Relaxed crystal structures

CsPdBr3 (Ibam), relaxed in r2SCAN+rVV10:
{"group": "Ibam", "cell": {"a": 14.396, "b": 11.16, "c": 8.469}, "sites": [["Cs", "8f", 0.3235, 0, 0.25], ["Pd", "8j", 0.0519, 0.1457, 0], ["Br", "8j", 0.1066, -0.0628, 0], ["Br", "8j", -0.0064, 0.349, 0], ["Br", "8j", 0.2101, 0.2212, 0]]}

CsPdBr3 (Pm-3m), relaxed in r2SCAN+rVV10:
{"group": "Pm-3m", "cell": {"a": 5.231}, "sites": [["Cs", "1b", 0.5, 0.5, 0.5], ["Pd", "1a", 0, 0, 0], ["Br", "3d", 0.5, 0, 0]]}

BaZnBr4 (I41/amd), relaxed in r2SCAN+rVV10:
{"group": "I4_1/amd", "origin": 2, "cell": {"a": 10.115, "c": 8.565}, "sites": [["Ba", "4a", 0, 0.75, 0.125], ["Zn", "4b", 0, 0.25, 0.375], ["Br", "16h", 0, 0.434, 0.1984]]}

CsInBr4 (I41/a), relaxed in r2SCAN+rVV10:
{"group": "I4_1/a", "origin": 2, "cell": {"a": 7.536, "c": 16.897}, "sites": [["In", "4a", 0, 0.25, 0.125], ["Cs", "4b", 0, 0.25, 0.625], ["Br", "16f", 0.1493, 0.0171, 0.2092]]}

Cs4ZnAs2 (R-3m), relaxed in r2SCAN+rVV10:
{"group": "R-3m", "cell": {"a": 6.193, "c": 28.027}, "sites": [["Zn", "3a", 0, 0, 0], ["As", "6c", 0, 0, 0.0814], ["Cs", "6c", 0, 0, 0.2086], ["Cs", "6c", 0, 0, 0.3735]]}

SrZnBr4 (I41/amd), relaxed in r2SCAN+rVV10:
{"group": "I4_1/amd", "origin": 2, "cell": {"a": 9.712, "c": 8.5}, "sites": [["Sr", "4a", 0, 0.75, 0.125], ["Zn", "4b", 0, 0.25, 0.375], ["Br", "16h", 0, 0.4364, 0.1907]]}

ZnBr2 (P3121), relaxed in r2SCAN+rVV10:
{"group": "P3_121", "cell": {"a": 6.276, "c": 7.579}, "sites": [["Zn", "3a", 0.4429, 0, "1/3"], ["Br", "6c", 0.3535, 0.3246, 0.2604]]}

BaZnBr4 (I-42m), relaxed in r2SCAN+rVV10:
{"group": "I-42m", "cell": {"a": 7.044, "c": 8.157}, "sites": [["Ba", "2a", 0, 0, 0], ["Zn", "2b", 0, 0, 0.5], ["Br", "8i", 0.1969, 0.1969, 0.3295]]}

BaZnBr4 (P-421c), relaxed in r2SCAN+rVV10:
{"group": "P-42_1c", "cell": {"a": 6.954, "c": 8.117}, "sites": [["Ba", "2a", 0, 0, 0], ["Zn", "2b", 0, 0, 0.5], ["Br", "8e", 0.1474, 0.2434, 0.3313]]}

ZnSnBr4 (P-421c), relaxed in r2SCAN+rVV10:
{"group": "P-42_1c", "cell": {"a": 6.71, "c": 7.613}, "sites": [["Sn", "2a", 0, 0, 0], ["Zn", "2b", 0, 0, 0.5], ["Br", "8e", 0.157, 0.2529, 0.3247]]}

SrZnBr4 (P-421c), relaxed in r2SCAN+rVV10:
{"group": "P-42_1c", "cell": {"a": 6.818, "c": 7.755}, "sites": [["Sr", "2a", 0, 0, 0], ["Zn", "2b", 0, 0, 0.5], ["Br", "8e", 0.1563, 0.2455, 0.3253]]}

BaZnBr4 (P-421c), relaxed in r2SCAN:
{"group": "P-42_1c", "cell": {"a": 7.07, "c": 8.203}, "sites": [["Ba", "2a", 0, 0, 0], ["Zn", "2b", 0, 0, 0.5], ["Br", "8e", 0.1581, 0.2298, 0.331]]}
